Relaxed surfaces of Bi12TlO20 (I23)

Miller indices refer to the conventional cell with roughly a = 10.2 Å. A slab's termination, or an adsorbate's site, needn't be the most stable one. Unless it was free, the lattice is the bulk crystal's, which may come from another functional.

A (111) slab (48 Bi, 80 O and 4 Tl atoms), relaxed in r2SCAN with the first 45 atoms held:
132
Lattice="14.4608 0 0 7.2304 12.5234 0 0 0 26.2629" pbc="T T F"
O 4.577 2.642 11.264
O 9.884 2.642 11.264
O 7.23 7.238 11.264
Bi 8.574 0.829 11.441
Bi 3.661 4.684 11.441
Bi 9.456 7.011 11.441
O 16.236 6.4 11.559
O 11.886 7.786 11.559
O 15.261 10.86 11.559
O 5.455 -0.001 11.756
O 11.734 4.725 11.756
O 4.502 7.799 11.756
Tl 7.23 4.174 12.347
Bi 12.235 0.091 12.371
Bi 1.192 1.882 12.371
Bi 13.117 6.379 12.447
Bi 16.838 8.17 12.447
Bi 13.427 10.497 12.447
Bi 8.264 10.551 12.371
O 0 0 12.645
O 2.728 0.652 13.01
O 12.532 2.037 13.01
O 6.43 9.835 13.01
O 9.805 0.461 13.063
Bi 4.853 1.426 13.129
O 7.23 2.133 13.069
Bi 10.799 3.49 13.129
O 2.727 3.801 13.063
O 5.463 5.195 13.069
O 8.998 5.195 13.069
Bi 6.039 7.608 13.129
O 9.159 8.261 13.063
O 14.461 8.349 13.134
O 11.807 6.817 14.216
O 17.114 6.817 14.216
O 14.461 11.413 14.216
Bi 15.804 5.003 14.392
Bi 10.892 8.858 14.392
Bi 16.686 11.185 14.392
O 15.261 2.511 14.511
O 9.005 10.575 14.511
O 19.116 11.96 14.511
O 12.686 4.174 14.708
O 18.964 8.899 14.708
O 11.732 11.974 14.708
O 13.792 1.641 7.629
O 14.204 2.801 8.065
O 9.22 11.238 8.506
Bi 2.502 2.57 8.596
O 4.458 3.575 8.643
Bi 8.288 9.105 8.607
O 19.808 11.434 8.591
Bi 11.152 0.76 8.678
O 9.173 1.971 8.671
O 8.185 6.785 8.75
O 5.76 8.362 8.77
O 4.04 0.911 8.921
O 11.604 3.545 8.878
Tl 7.25 12.318 9.096
Bi 5.758 2.249 9.519
Bi 9.528 3.809 9.453
Bi 6.332 6.379 9.48
Bi 12.16 8.397 9.518
Bi 15.66 10.291 9.538
Bi 15.514 6.515 9.56
O 14.416 8.397 9.856
O 12.389 10.408 9.884
O 1.491 1.075 10.018
O 9.842 8.777 10.027
O 17.118 8.93 9.99
O 17.225 12.091 10.027
O 16.442 3.991 10.069
O 13.665 5.738 10.064
Bi 19.454 9.747 10.086
Bi 10.598 11.816 10.069
O 12.537 1.242 10.223
Bi 13.119 3.494 10.23
O 7.138 4.041 10.208
O 7.243 10.182 10.205
Bi 8.319 2.207 15.235
Bi 4.992 4.217 15.224
O 7.228 4.174 15.215
Bi 8.384 6.1 15.241
Tl 14.463 8.352 15.252
Bi 20.444 10.586 15.345
Bi 9.529 12.408 15.349
Bi 13.411 2.041 15.356
O 14.462 0.004 16
O 6.482 1.515 16.025
O 17.05 4.674 16.009
O 9.908 4.853 16.024
O 5.301 6.156 16.025
O 9.976 7.935 16
O 16.34 12.446 15.993
Bi 12.16 5.605 16.096
O 14.557 6.359 16.109
Bi 17.992 7.728 16.097
O 12.684 9.255 16.111
O 16.134 9.439 16.113
Bi 13.228 11.717 16.102
O 14.43 2.966 17.14
O 19.139 11.009 17.142
O 9.818 11.069 17.142
O 8.559 2.627 17.506
O 5.23 3.798 17.508
O 7.903 6.096 17.507
Bi 10.892 0.379 17.617
Bi 2.12 2.906 17.613
Bi 8.686 9.241 17.618
O 4.612 0.615 17.69
O 11.624 3.678 17.69
O 5.459 8.223 17.693
Bi 6.183 2.054 18.075
Bi 9.598 4.324 18.074
Bi 5.914 6.143 18.075
Bi 15.33 6.313 18.2
Bi 12.264 8.613 18.204
Bi 15.788 10.119 18.208
Tl 7.233 12.522 18.28
O 14.46 8.347 18.55
O 13.441 5.593 18.591
O 17.354 8.841 18.596
O 12.587 10.609 18.59
O 1.823 0.986 18.714
O 12.697 1.078 18.716
O 7.18 10.454 18.721
Bi 13.388 3.44 18.964
Bi 19.249 9.87 18.965
Bi 10.748 11.735 18.965
O 15.813 4.152 19.059
O 10.151 9.278 19.062
O 17.419 11.618 19.061

A (211) slab (36 Bi, 60 O and 3 Tl atoms), relaxed in r2SCAN with the first 36 atoms held:
99
Lattice="8.8554 0 0 0 14.4608 0 0 0 27.5347" pbc="T T F"
O 0.663 6.43 11.404
Bi 5.928 1.192 11.801
O 6.566 12.532 11.956
Bi 3.051 5.887 12.124
O 6.625 7.23 12.052
Bi 0.024 8.264 12.12
O 2.164 9.005 12.145
Bi 0.1 13.427 12.067
O 8.067 0.8 12.43
O 4.82 4.577 12.561
O 4.82 9.884 12.561
Bi 2.046 2.226 12.755
O 1.869 0 12.983
Bi 6.686 10.799 13.408
Bi 3.734 13.269 13.352
O 2.164 4.655 13.53
O 2.361 11.732 13.544
O 6.619 2.727 13.72
Bi 3.051 9.608 13.914
O 3.668 1.928 14.005
O 0.298 7.23 14.093
O 3.738 7.23 14.093
Tl 5.904 7.23 14.093
O 8.265 12.686 14.092
Bi 0.024 5.005 14.184
O 0.716 2.575 14.554
Bi 4.997 3.661 14.602
O 5.313 11.734 14.644
O 0.663 9.959 14.745
Bi 7.949 1.343 14.922
O 6.625 5.463 15.114
O 6.625 8.998 15.114
Bi 0.782 12.083 15.519
O 3.614 13.661 15.579
Bi 0.024 8.422 15.975
O 0.663 5.302 16.13
O 7.033 13.958 7.204
O 8.392 7.129 7.671
O 7.585 2.515 7.814
Bi 0.218 13.217 7.803
O 4.303 1.168 7.94
Bi 6.61 5.89 8.017
Bi 6.279 1.018 8.225
O 1.787 3.121 8.169
Bi 7.775 9.158 8.436
O 2.29 12.576 8.598
O 6.105 7.863 8.708
O 0.68 0.402 9.084
Bi 3.619 3.397 9.221
Bi 0.974 6.419 9.229
O 8.179 5.019 9.289
O 8.235 12.051 9.303
Bi 0.213 2.638 9.388
Tl 2.982 14.408 9.463
O 4.082 10.23 9.563
O 5.433 5.438 9.807
O 0.378 8.499 9.782
Bi 6.122 12.041 9.948
O 6.333 0.007 10.005
Bi 2.408 11.159 10.281
O 6.738 9.878 10.354
O 6.328 2.725 10.477
O 3.421 1.694 10.585
O 2.414 4.425 10.595
Bi 5.028 8.606 10.67
O 3.563 12.799 10.992
Bi 6.651 4.822 11.361
Bi 3.157 6.179 16.134
O 0.755 0.059 16.159
Bi 2.94 1.034 16.285
O 5.152 1.774 16.325
Bi 5.876 13.065 16.314
O 2.167 7.965 16.68
O 7.745 11.712 16.669
O 7.829 2.625 16.788
O 4.869 7.242 16.93
Bi 5.004 9.529 17.038
Bi 6.795 6.074 17.271
Bi 0.624 3.757 17.728
O 5.294 4.629 17.657
O 5.114 11.754 17.706
O 0.664 9.713 18.004
Bi 6.149 2.147 18.089
O 6.746 9.186 18.084
O 6.782 0.065 18.161
Tl 0.05 14.413 18.234
O 3.191 0.161 18.427
O 2.597 5.791 18.394
O 0.96 12.495 18.517
Bi 7.897 10.907 18.616
O 7.97 4.745 18.659
Bi 2.043 8.249 18.815
O 3.708 9.4 18.787
O 3.531 2.925 18.948
Bi 2.971 12.569 19.174
O 0.732 1.647 19.365
Bi 4.122 4.82 19.389
Bi 2.586 1.288 20.254
O 2.455 13.684 20.833

A (332) slab (60 Bi, 100 O and 5 Tl atoms), relaxed in r2SCAN with the first 69 atoms held:
165
Lattice="14.4608 0 0 0 16.9568 0 0 0 26.6636" pbc="T T F"
Bi 8.574 2.714 11.232
O 6.43 11.855 11.209
Bi 13.117 8.355 11.257
Tl 7.23 6.166 11.542
O 9.159 10.315 11.536
O 0 10.414 11.59
O 5.455 1.952 11.687
Bi 6.039 9.683 11.715
O 8.03 0.281 11.782
Bi 1.192 3.913 11.965
O 5.463 7.297 12.075
O 8.998 7.297 12.075
O 0 13.619 12.122
Bi 12.235 2.149 12.277
O 2.727 5.923 12.312
Bi 2.226 13.426 12.336
O 4.655 14.21 12.318
Bi 10.799 5.628 12.432
O 11.732 14.257 12.51
Bi 1.034 0.117 12.636
O 0 2.107 12.562
O 12.532 4.177 12.567
O 7.23 4.282 12.608
O 9.005 12.845 12.559
Bi 6.196 0.077 12.72
Bi 10.892 11.134 12.741
O 2.728 2.812 12.808
Bi 4.853 3.596 12.791
O 9.805 2.634 12.894
O 2.653 9.094 12.922
O 11.807 9.094 12.922
O 4.503 11.23 13.045
Bi 9.608 14.743 13.125
Bi 1.343 7.338 13.412
Bi 5.887 12.979 13.437
O 13.661 16.48 13.389
Tl 0 10.791 13.722
O 1.928 14.94 13.716
O 7.23 15.038 13.77
O 12.686 6.576 13.868
Bi 13.269 14.308 13.895
O 0.8 4.905 13.963
Bi 8.422 8.537 14.145
O 7.23 1.287 14.302
O 1.768 11.921 14.255
O 12.693 11.921 14.255
Bi 9.456 1.094 14.516
O 11.886 1.878 14.498
Bi 5.005 6.774 14.457
O 9.957 10.548 14.492
Bi 3.569 10.253 14.612
O 1.775 0.513 14.739
O 4.502 1.925 14.69
O 7.23 6.732 14.742
O 5.302 8.801 14.747
Bi 8.264 4.741 14.816
O 0 8.906 14.788
Bi 13.427 4.702 14.9
Bi 3.661 15.759 14.921
O 9.959 7.437 14.988
Bi 12.083 8.22 14.971
O 2.575 7.259 15.074
O 4.577 13.718 15.102
O 9.884 13.718 15.102
O 11.734 15.855 15.225
Bi 2.377 2.411 15.305
Bi 13.117 0.647 15.617
O 6.43 4.148 15.569
Bi 8.574 11.963 15.592
O 0 9.496 6.952
Bi 0.756 11.495 7.585
O 14.422 3.435 7.92
O 13.316 16.877 7.856
Bi 12.518 9.38 7.968
Bi 2.531 3.9 8.148
O 11.511 4.347 8.145
O 4.472 4.959 8.111
Bi 1.283 8.075 8.244
Bi 10.889 2.147 8.366
O 9.031 3.288 8.377
O 13.233 11.337 8.366
O 12.1 16.765 8.447
O 1.963 10.11 8.607
O 2.004 0.135 8.68
O 4.169 2.251 8.682
Bi 9.488 5.245 8.816
Tl 0.157 1.482 8.934
O 13.747 7.925 8.976
Bi 5.807 3.756 9.085
Bi 13.256 4.534 9.248
Bi 0.963 15.221 9.217
O 1.978 5.489 9.401
O 0.837 12.573 9.526
O 7.418 5.4 9.571
O 12.999 14.303 9.608
O 12.623 2.552 9.852
Bi 8.396 16.307 9.91
O 1.825 2.655 9.962
O 9.961 1.23 10.069
O 11.887 9.579 10.082
Bi 3.405 1.042 10.157
O 7.265 8.807 10.163
Bi 5.008 14.472 10.226
Bi 9.309 8.625 10.349
O 1.848 8.158 10.373
O 4.479 9.54 10.407
O 5.388 16.46 10.403
Bi 3.644 6.51 10.479
Bi 13.441 12.334 10.486
O 7.224 14.42 10.494
O 14.371 16.609 10.494
Bi 8.278 12.5 10.569
O 9.897 15.09 10.638
O 2.501 14.928 10.662
Bi 12.141 15.823 10.653
O 4.742 4.488 10.805
O 9.931 4.46 10.764
O 11.614 6.715 10.898
Bi 2.502 10.131 10.867
O 9.202 2.702 15.907
Tl 7.27 15.351 15.932
Bi 5.975 1.652 16.079
O 14.426 2.589 16.088
O 5.54 11.127 16.227
Bi 1.336 13.055 16.24
O 5.516 16.515 16.241
O 7.944 9.188 16.255
O 9.032 16.515 16.307
O 14.435 6.004 16.399
Bi 12.078 11.45 16.401
Bi 2.183 5.851 16.739
Bi 10.584 14.998 16.726
O 4.862 6.605 16.755
Bi 5.968 9.162 16.816
Bi 0.943 9.405 16.776
O 0.039 11.354 16.752
O 7.156 13.418 16.77
O 2.851 15.169 16.762
O 9.314 5.104 17.018
O 2.923 11.983 16.972
O 12.533 13.415 17.048
O 2.966 1.295 17.102
O 11.742 6.988 17.068
O 10.016 11.854 17.062
Bi 4.879 12.982 17.09
Bi 9.724 7.155 17.181
O 11.596 1.365 17.282
Bi 10.547 3.274 17.389
Bi 5.918 4.967 17.515
O 4.381 3.68 17.568
O 12.299 4.257 17.581
Bi 1.402 16.528 17.606
O 13.651 8.817 17.694
O 1.489 7.275 18.08
Tl 14.047 2.857 18.174
Bi 13.694 6.799 18.221
O 0.705 14.422 18.278
O 12.529 15.957 18.419
O 1.538 3.648 18.561
Bi 13.272 14.103 18.928
Bi 3.054 2.252 18.987
O 9.988 2.561 19.154
O 1.998 0.385 19.405
Bi 11.466 0.781 19.36
O 13.125 1.882 19.773

A (111) slab (48 Bi, 80 O and 4 Tl atoms), relaxed in r2SCAN with the first 59 atoms held:
132
Lattice="14.4608 0 0 7.2304 12.5234 0 0 0 25.1853" pbc="T T F"
Bi 15.804 5.003 10.359
Bi 10.892 8.858 10.359
Bi 16.686 11.185 10.359
O 15.261 2.511 10.477
O 9.005 10.575 10.477
O 19.116 11.96 10.477
O 12.686 4.174 10.675
O 18.964 8.899 10.675
O 11.732 11.974 10.675
Bi 8.264 2.202 11.289
Bi 5.005 4.265 11.289
Bi 8.422 6.056 11.289
Tl 14.461 8.349 11.265
Bi 13.427 2.148 11.365
Bi 20.348 10.554 11.365
Bi 9.608 12.345 11.365
O 7.23 4.174 11.563
O 6.43 1.486 11.928
O 9.959 4.826 11.928
O 5.302 6.212 11.928
O 17.036 4.635 11.981
Bi 12.083 5.6 12.047
O 14.461 6.308 11.987
Bi 18.03 7.664 12.047
O 9.957 7.976 11.981
O 12.693 9.37 11.987
O 16.229 9.37 11.987
Bi 13.269 11.782 12.047
O 16.389 12.436 11.981
O 0 0 12.052
O 14.461 3.064 13.134
O 9.884 10.991 13.134
O 19.038 10.991 13.134
Bi 10.892 0.509 13.311
Bi 2.226 2.836 13.311
Bi 8.574 9.178 13.311
O 9.005 2.226 13.429
O 4.655 3.612 13.429
O 8.03 6.686 13.429
O 4.503 0.55 13.626
O 11.732 3.625 13.626
O 5.455 8.348 13.626
Tl 0 0 14.217
Bi 15.495 6.376 14.241
Bi 12.235 8.44 14.241
Bi 15.652 10.231 14.241
Bi 5.887 2.205 14.317
Bi 9.608 3.996 14.317
Bi 6.196 6.323 14.317
O 14.461 8.349 14.515
O 1.768 1.021 14.939
O 12.693 1.021 14.939
O 16.389 4.087 14.933
O 13.661 5.66 14.879
O 9.805 8.81 14.933
O 17.189 9 14.879
O 12.532 10.386 14.879
O 7.23 10.482 14.939
O 17.188 12.15 14.933
O 5.337 3.098 7.474
O 9.11 3.073 7.474
O 7.245 6.353 7.474
Bi 8.239 0.825 7.583
Bi 3.825 4.975 7.583
Bi 9.626 6.723 7.583
O 16.32 6.169 7.683
O 11.644 7.829 7.683
O 15.419 11.048 7.683
O 5.873 0.106 7.753
O 11.432 5.033 7.753
O 4.386 7.384 7.753
Tl 7.23 4.174 7.996
Bi 12.995 6.486 8.41
Bi 16.807 8.011 8.41
Bi 13.581 10.55 8.41
Bi 12.223 0.044 8.461
Bi 1.157 1.916 8.461
Bi 8.311 10.564 8.461
O 0 0 8.755
O 2.718 0.668 8.907
O 12.523 2.02 8.907
O 6.45 9.836 8.907
O 9.803 0.487 8.981
Bi 4.992 1.513 8.984
Bi 10.654 3.566 8.984
O 2.751 3.79 8.981
Bi 6.045 7.444 8.984
O 9.137 8.246 8.981
O 14.461 8.349 9.094
O 7.224 1.981 9.176
O 5.334 5.277 9.176
O 9.133 5.266 9.176
O 11.911 6.855 10.237
O 17.03 6.888 10.237
O 14.441 11.304 10.237
O 7.23 4.174 14.931
Bi 13.196 3.453 15.1
Bi 19.333 9.701 15.1
Bi 10.853 11.892 15.1
O 9.806 2.631 16.079
O 4.606 2.716 16.079
O 7.279 7.177 16.079
Bi 8.659 0.806 16.503
Bi 3.599 4.621 16.503
O 11.788 4.689 16.532
O 15.826 6.657 16.457
Bi 9.433 7.096 16.503
O 18.967 7.864 16.532
O 12.313 8.012 16.457
O 15.243 10.378 16.457
O 12.627 12.493 16.532
Bi 12.235 0.256 17.017
Bi 1.335 1.8 17.017
Bi 8.122 10.468 17.017
Bi 13.617 6.455 17.12
Bi 16.523 8.565 17.12
Bi 13.243 10.026 17.12
Tl 7.23 4.174 17.176
O 0 0 17.289
O 2.867 0.551 17.534
O 12.55 2.207 17.534
O 6.274 9.765 17.534
O 7.157 2.093 17.625
O 9.069 5.152 17.625
O 5.464 5.278 17.625
Bi 4.835 1.497 17.842
Bi 10.747 3.439 17.842
Bi 6.109 7.588 17.842
O 10.129 0.675 17.913
O 2.751 3.414 17.913
O 8.811 8.434 17.913
O 14.461 8.349 17.976

A (110) slab (24 Bi, 40 O and 2 Tl atoms), relaxed in r2SCAN:
66
Lattice="8.8554 0 0 -2.9518 8.3489 0 0 0 29.0131" pbc="T T F"
Bi 8.25 0.874 7.526
O 1.301 2.043 7.883
O 6.953 4.55 8.224
O -2.367 7.73 8.283
O 3.858 0.458 8.493
Bi 0.216 3.946 8.597
O 6.606 0.076 8.802
Bi 2.108 7.053 8.755
O 7.988 2.218 9.206
O 3.884 5.507 9.242
Bi 2.136 0.768 9.53
Bi 6.101 5.875 9.496
Bi 5.754 2.18 9.77
O -0.737 6.62 10.111
O 0.889 4.103 10.631
O 3.563 2.191 10.849
Tl 3.094 4.277 10.828
O 6.046 4.148 10.935
O 1.915 7.194 10.863
O 6.451 1.446 11.615
Bi 0.038 6.342 12.017
Bi 3.768 7.655 12.067
Bi 0.11 2.179 12.221
O -0.534 8.34 12.634
O 3.652 5.154 12.702
O 6.641 6.221 12.798
Bi 5.955 4.287 13.109
Bi 3.766 1.435 13.269
O -0.747 3.686 13.341
O 1.859 2.625 13.544
O 8.252 0.577 13.602
O 2.387 7.82 13.615
Bi 2.098 4.661 14.392
Bi -2.208 7.706 14.621
O 3.625 0.683 15.398
O 3.697 3.798 15.411
O 4.807 6.802 15.469
O 6.676 4.699 15.672
Bi 3.05 8.203 15.744
Bi -0.895 2.869 15.904
O 0.7 4.161 16.215
O 0.69 0.986 16.311
O 2.138 6.451 16.379
Bi 4.97 5.005 16.792
Bi 3.01 1.93 16.946
Bi 0.063 6.324 16.996
O 5.116 2.389 17.398
O 7.799 2.908 18.079
O 3.193 0.029 18.151
Tl 0.049 0.168 18.185
O 3.83 8.264 18.165
O 6.524 6.381 18.383
O 0.584 5.687 18.902
Bi 6.041 1.977 19.244
Bi 0.554 3.536 19.517
Bi 2.964 6.444 19.483
O 0.946 1.323 19.771
O 5.332 4.096 19.807
O 3.773 2.079 20.211
Bi 2.995 0.164 20.259
Bi 6.6 5.693 20.416
O 2.098 7.965 20.52
O 2.173 4.52 20.73
O -0.979 3.897 20.789
O 4.445 6.082 21.13
Bi 3.978 3.895 21.488

A (310) slab (48 Bi, 80 O and 4 Tl atoms), relaxed in r2SCAN with the first 48 atoms held:
132
Lattice="10.2253 0 0 -5.1127 16.1677 0 0 0 27.323" pbc="T T F"
Bi 0.107 0.421 11.373
Bi 1.858 11.268 11.376
Bi 5.005 5.755 11.541
O -0.109 15.731 11.541
Bi -1.858 11.2 11.58
Bi 6.905 2.102 11.865
Bi 3.32 2.306 11.933
Tl 5.113 12.934 12.045
Bi -1.793 7.394 12.156
Bi 1.793 7.598 12.224
Bi -0.107 3.946 12.548
O -0.109 10.137 12.549
Bi -1.858 14.669 12.51
Bi 5.22 9.279 12.716
Bi 1.858 14.601 12.713
O 3.75 7.192 12.76
O 6.475 7.398 12.828
O 3.863 11.353 12.835
O 8.349 5.28 12.905
O 7.607 0.358 13.128
O 5.221 4.532 13.197
O -3.236 10.561 13.231
O 2.619 0.29 13.334
O -3.863 13.725 13.626
O 1.25 5.676 13.697
O 2.619 2.944 13.989
O 1.876 8.84 14.092
O 0.109 14.869 14.126
O 7.607 2.875 14.195
O 3.236 14.121 14.418
O -1.25 8.048 14.488
O 1.363 12.003 14.495
Bi 6.97 4.8 14.61
Bi 0.107 10.122 14.607
O -1.363 12.209 14.563
Bi 3.255 4.733 14.813
O 5.004 9.264 14.774
Bi 5.005 15.455 14.775
Bi -3.32 11.803 15.099
Bi 3.32 12.007 15.167
Tl 0 6.467 15.278
Bi 3.32 0.927 15.39
Bi 6.905 1.131 15.458
Bi 3.255 8.202 15.743
O 5.004 3.67 15.782
Bi -0.107 13.647 15.782
Bi 0.107 2.812 15.95
Bi 6.97 8.134 15.947
Bi 5.168 6.713 7.135
O 3.448 7.901 7.405
O 6.845 5.17 7.708
O 6.102 1.584 7.753
O 4.752 12.87 7.842
O 3.038 15.375 7.751
O -2.351 16.032 8.117
O 4.102 5.126 8.22
O 6.125 8.294 8.261
O -2.552 10.949 8.284
Bi -0.605 12.065 8.31
Bi 8.135 1.194 8.371
Tl 5.363 3.45 8.396
O 0.668 6.628 8.439
Bi 1.984 1.692 8.674
Bi 1.917 8.312 8.699
Bi -2.145 8.647 8.808
Bi 5.413 11.023 8.806
Bi 3.2 13.695 8.965
Bi -3.397 14.383 8.963
Bi 8.279 4.9 9.216
O 1.198 13.642 9.217
O 0.176 0.493 9.279
Bi 1.872 5.099 9.447
O -1.454 13.638 9.38
Bi 0.016 15.914 9.391
O 3.918 1.85 9.619
O 3.31 11.724 9.752
O -0.063 10.946 9.937
O 7.81 6.733 10.079
O 2.729 6.89 10.135
O 7.159 0.616 10.15
O 6.696 3.851 10.242
O 6.256 12.113 10.413
O -2.558 9.357 10.774
O 4.008 14.436 10.774
O 0.195 5.135 10.913
O -3.24 15.259 10.894
O 1.457 2.119 10.966
O 2.453 9.355 11.016
O 3.231 4.409 11.292
O 8.924 2.407 11.382
O 8.924 0.827 15.941
O -1.882 14.992 16.031
O -2.66 10.046 16.307
O 1.457 1.115 16.357
O 1.872 4.142 16.429
O 5.307 14.266 16.41
O -1.105 4.966 16.549
O 2.555 10.044 16.549
O 1.143 7.288 16.91
O 1.583 15.55 17.081
O 7.159 2.618 17.173
O -2.383 12.511 17.188
O 2.698 12.668 17.244
O 5.05 8.455 17.386
O -1.803 7.678 17.571
O 3.918 1.384 17.704
Bi 5.129 3.487 17.932
O 3.659 5.763 17.943
Bi -3.241 14.302 17.876
O 0.176 2.741 18.044
O 6.31 5.759 18.106
Bi 3.166 14.501 18.107
Bi 1.716 5.018 18.361
Bi 8.312 5.706 18.358
Bi 0.3 8.378 18.517
Bi 2.968 10.755 18.515
Bi 1.984 1.541 18.649
Bi -3.196 11.089 18.624
O 5.781 12.773 18.884
Tl 0.25 15.951 18.927
Bi 8.135 2.04 18.952
Bi 4.508 7.337 19.013
O 2.56 8.452 19.039
O 1.013 11.107 19.062
O -1.01 14.275 19.103
O 2.761 3.369 19.206
O -0.361 6.532 19.481
O 6.102 1.65 19.57
O 8.151 4.027 19.572
O 1.733 14.231 19.615
O -1.665 11.5 19.918
Bi 0.056 12.688 20.188
